Relaxed structures: P41212 SiO2(101) on Pbcm PbO(100)

2 cells of SiO2(101) on 3 of PbO(100), with [010] along [001]; the film is strained by −2.4% and −4.6% in the plane and −0.4% along its normal. The learned potential PET-MAD placed the film on the substrate, for up to three pairs of terminations. DFT then relaxed up to 6 Å on each side of the interface, with the rest of the substrate held and the rest of the film rigid, and the same atoms of each slab alone.

The strained slab of P41212 SiO2(101) alone (80 O and 40 Si atoms), relaxed in r2SCAN+rVV10:
120
Lattice="4.724 0 0 0 16.5067 0 0 0 33.6" pbc="T T F"
O 4.314 6.215 7.095
O 1.174 13.397 7.841
O 4.538 8.844 8.095
O 0.302 16.371 8.14
Si 0.094 7.183 8.176
O 2.871 10.909 8.335
O 3.989 2.404 8.358
O 1.699 7.117 8.592
Si 0.925 14.865 8.569
Si 1.805 12.071 8.741
Si 2.696 3.141 8.893
O 2.451 15.32 8.881
Si 0.194 1.214 9.035
Si 4.145 10.08 9.018
O 1.609 2.031 9.12
O 0.51 11.28 9.2
O 2.495 4.599 9.326
Si 2.594 6.318 9.615
O 4.119 6.746 9.661
O 2.598 12.876 9.924
O 4.712 14.527 9.873
Si 3.115 14.396 10.045
O 4.407 1.011 10.562
O 4.049 9.504 10.568
O 1.997 6.465 11.11
O 2.365 14.987 11.335
Si 4.586 1.601 12.094
O 4.152 3.156 12.063
Si 4.557 9.878 12.061
O 4.238 11.455 12.125
O 1.405 1.461 12.517
O 1.405 9.714 12.517
O 0.016 5.691 12.649
Si 1.569 6.105 12.595
O 0.016 13.944 12.649
Si 1.569 14.359 12.595
Si 3.931 4.382 13.131
O 2.379 4.797 13.077
Si 3.931 12.635 13.131
O 2.379 13.05 13.077
O 3.768 0.772 13.21
O 3.768 9.025 13.21
Si 2.221 0.616 13.623
O 1.815 7.313 13.625
Si 2.221 8.869 13.623
O 1.815 15.567 13.625
O 4.332 3.882 14.614
O 4.332 12.136 14.614
O 1.974 1.181 15.111
O 1.974 9.435 15.111
Si 4.583 4.449 16.101
O 4.179 6.005 16.098
Si 4.583 12.702 16.101
O 4.179 14.258 16.098
O 1.405 4.292 16.514
O 1.405 12.546 16.514
O 0.016 0.268 16.646
Si 1.569 0.683 16.593
O 0.016 8.522 16.646
Si 1.569 8.937 16.593
Si 3.931 7.213 17.129
O 2.379 7.628 17.074
Si 3.931 15.466 17.129
O 2.379 15.881 17.074
O 3.768 3.603 17.207
O 3.768 11.856 17.207
O 1.815 1.891 17.623
Si 2.221 3.447 17.62
O 1.815 10.145 17.623
Si 2.221 11.7 17.62
O 4.332 6.714 18.611
O 4.332 14.967 18.611
O 1.974 4.013 19.108
O 1.974 12.266 19.108
O 4.179 0.583 20.096
Si 4.583 7.28 20.099
O 4.179 8.836 20.096
Si 4.583 15.534 20.099
O 1.405 7.124 20.511
O 1.405 15.377 20.511
O 0.016 3.1 20.643
Si 1.569 3.515 20.59
O 0.016 11.353 20.643
Si 1.569 11.768 20.59
Si 3.931 1.791 21.126
O 2.379 2.206 21.071
Si 3.931 10.044 21.126
O 2.379 10.459 21.071
O 3.768 6.434 21.205
O 3.768 14.687 21.205
O 1.822 4.716 21.641
Si 2.217 6.28 21.621
O 1.822 12.97 21.641
Si 2.217 14.533 21.621
O 4.423 1.315 22.565
O 4.423 9.568 22.565
O 1.976 6.795 23.141
O 1.976 15.048 23.141
Si 0.242 1.608 24.046
Si 0.242 9.861 24.046
O 1.809 1.368 24.144
O 1.809 9.621 24.144
O 4.649 3.244 24.297
O 4.649 11.497 24.297
Si 1.793 6.408 24.695
Si 1.793 14.661 24.695
Si 4.098 4.581 24.823
Si 4.098 12.835 24.823
O 2.583 4.956 24.932
O 2.583 13.209 24.932
O 0.265 5.86 24.97
O 0.265 14.114 24.97
O 4.152 0.741 25.092
O 4.152 8.994 25.092
Si 2.579 0.926 25.58
Si 2.579 9.18 25.58
O 2.151 7.548 25.716
O 2.151 15.802 25.716
O 2.335 1.955 26.696
O 2.335 10.208 26.696
